Relaxed structures: In0.25Al0.125Ga0.625As/Al0.875Ga0.125As0.75Sb0.25 on GaAs(001)

Each layer is strained to the substrate's lattice, and an alloy is one quasirandom cell.

A superlattice of the two layers (Al25As41Ga16In7Sb7), relaxed in r2SCAN:
96
Lattice="7.9917 0 0 0 7.9917 0 0 0 35.3389" pbc="T T T"
Ga 0.056 4.038 0.671
In 0.058 7.973 0.71
Al 3.945 4.116 0.804
In 3.939 7.887 0.814
As 6.037 4.118 2.078
As 1.954 4.021 2.237
As 6.026 7.878 2.3
As 1.964 7.986 2.46
Al 1.966 2.06 3.733
In 6.021 2.063 3.672
Ga 6.051 5.934 3.718
Ga 1.951 5.944 3.763
As 4.012 5.886 5.078
As 3.913 2.111 5.154
As 7.985 5.976 5.225
As 0.078 2.007 5.262
Ga 0.007 3.998 6.649
Ga 3.989 4.016 6.623
In 3.991 7.974 6.618
Ga 0.009 7.983 6.66
As 2.003 4.009 8.041
As 5.99 3.996 8.027
As 6.079 0.003 8.156
As 1.917 7.987 8.171
Ga 6.01 2.048 9.501
Ga 1.986 2.05 9.506
Ga 1.984 5.948 9.501
Ga 6.012 5.947 9.496
As 4.002 2.092 10.892
As 7.989 2.105 10.931
As 0.008 5.885 10.91
As 3.993 5.899 10.871
Ga 0.005 4.009 12.443
Al 3.991 4.008 12.397
In 0.014 7.978 12.423
In 3.988 7.98 12.401
As 5.979 4.072 13.829
As 2.014 3.983 13.86
As 2.011 0.008 14.049
As 5.987 7.899 14.01
Ga 2.015 5.944 15.337
Al 2 2.039 15.369
In 5.988 2.036 15.448
Ga 5.98 5.942 15.409
As 0.039 5.964 16.764
As 3.958 5.963 16.825
As 0.135 2.009 16.91
As 3.857 2.015 16.923
Al 0.104 4.036 18.243
Al 0.116 7.935 18.219
Ga 3.893 4.012 18.311
Al 3.867 7.966 18.263
As 1.963 4.038 19.786
Sb 6.015 4.022 19.79
As 1.971 7.939 19.8
Sb 6.007 7.952 19.752
Al 1.91 2.011 21.14
Al 1.984 5.969 21.277
Al 6.125 1.978 21.358
Al 5.986 6 21.465
As 0.087 2.02 22.779
Sb 3.953 2.011 22.753
As 0.047 5.97 22.788
As 3.932 5.956 22.783
Al 3.865 7.888 24.236
Al 0.111 7.989 24.158
Al 0.019 4 24.253
Al 3.984 4.075 24.336
Sb 6.001 0.004 25.699
As 1.979 4.007 25.715
As 6.014 4.012 25.72
As 1.968 7.977 25.72
Al 1.995 2 27.111
Al 1.986 5.99 27.127
Al 5.99 2.1 27.24
Ga 6.007 5.928 27.241
As 0.046 2.003 28.589
As 3.944 2.008 28.588
As 0.052 5.989 28.59
As 3.948 5.986 28.593
Al 3.902 0.005 30.014
Al 0.112 4.007 29.981
Ga 3.886 3.994 30.019
Al 0.084 7.979 30.001
As 1.975 4.007 31.516
Sb 6.004 4.015 31.497
As 1.983 7.979 31.532
Sb 5.999 7.971 31.567
Al 1.922 2.013 32.922
Al 1.994 5.974 32.972
Al 6.11 2.028 33.134
Al 5.973 5.959 33.208
As 0.08 2.089 34.528
Sb 3.954 2.081 34.548
As 0.06 5.919 34.469
As 3.911 5.901 34.498
